Relaxed structures: In0.75Ga0.25As0.6875P0.3125/In0.3125Al0.6875As on InP(001)

Each layer is strained to the substrate's lattice, and an alloy is one quasirandom cell.

A superlattice of the two layers (Al15As42Ga5In28P6), relaxed in r2SCAN:
96
Lattice="8.3226 0 0 0 8.3226 0 0 0 34.9165" pbc="T T T"
In 4.095 4.18 0.727
In 0.037 8.306 0.696
Ga 4.12 8.312 0.697
In 0.081 4.181 0.773
As 6.133 0.004 2.099
As 6.228 4.162 2.2
As 2.19 8.317 2.205
P 2.111 4.167 2.286
In 6.188 2.058 3.716
In 6.175 6.269 3.711
In 2.146 2.111 3.77
In 2.15 6.214 3.758
As 8.3 2.096 5.221
As 8.307 6.238 5.181
As 4.202 2.098 5.411
As 4.182 6.231 5.398
Ga 4.184 8.318 6.725
In 8.292 8.307 6.721
Ga 4.226 4.174 6.786
In 8.24 4.19 6.782
As 2.178 0.01 8.098
As 2.182 4.152 8.135
P 6.113 4.255 8.239
As 6.135 8.237 8.202
Ga 6.127 6.218 9.617
In 2.167 6.262 9.649
In 2.134 2.059 9.685
In 6.184 2.109 9.651
P 8.313 2.083 11.041
As 8.207 6.236 10.952
P 4.262 6.324 11.109
P 4.172 1.99 11.193
In 8.283 0.017 12.509
In 0.015 4.141 12.512
In 4.159 4.175 12.522
Ga 4.203 8.305 12.47
As 2.2 8.31 13.896
As 6.12 0.003 13.996
P 2.086 4.16 13.967
As 6.248 4.152 14.054
In 2.122 6.206 15.447
In 2.136 2.106 15.458
In 6.189 2.07 15.59
In 6.197 6.246 15.574
As 0.04 2.061 17.014
As 0.044 6.257 16.997
As 4.109 6.132 17.135
As 4.119 2.183 17.171
In 0.04 4.17 18.548
Al 4.125 4.175 18.603
In 0.056 8.31 18.576
In 4.111 8.305 18.585
As 6.159 4.252 19.975
As 2.166 4.158 20.113
As 6.249 8.23 20.058
As 2.08 0.002 20.217
Al 6.235 6.223 21.431
Al 2.094 2.099 21.509
In 6.234 2.099 21.47
Al 2.093 6.221 21.496
As 4.191 6.239 22.824
As 8.299 6.227 22.809
As 0.09 2.086 22.933
As 4.075 2.079 22.951
Al 4.173 4.192 24.212
Al 8.316 4.19 24.213
Al 4.171 8.287 24.219
Al 8.317 8.286 24.219
As 2.084 4.271 25.503
As 2.092 8.213 25.535
As 6.243 4.159 25.573
As 6.233 8.322 25.603
Al 6.23 6.222 26.948
In 2.102 2.098 26.96
Al 6.229 2.099 26.96
Al 2.098 6.223 26.955
As 0.009 6.226 28.241
As 4.157 6.14 28.316
As 8.223 2.092 28.363
As 4.27 2.181 28.438
Al 4.17 4.2 29.841
In 0.001 8.281 29.838
In 4.171 8.285 29.832
In 0.005 4.201 29.89
As 2.21 4.168 31.348
As 6.125 4.289 31.315
As 2.087 0 31.399
As 6.247 8.208 31.384
Al 2.116 2.084 32.714
Al 2.113 6.245 32.722
In 6.213 2.101 32.756
Al 6.213 6.236 32.793
As 0.026 6.21 34.039
As 0.122 2.114 34.111
As 4.136 6.332 34.142
As 4.045 1.996 34.21
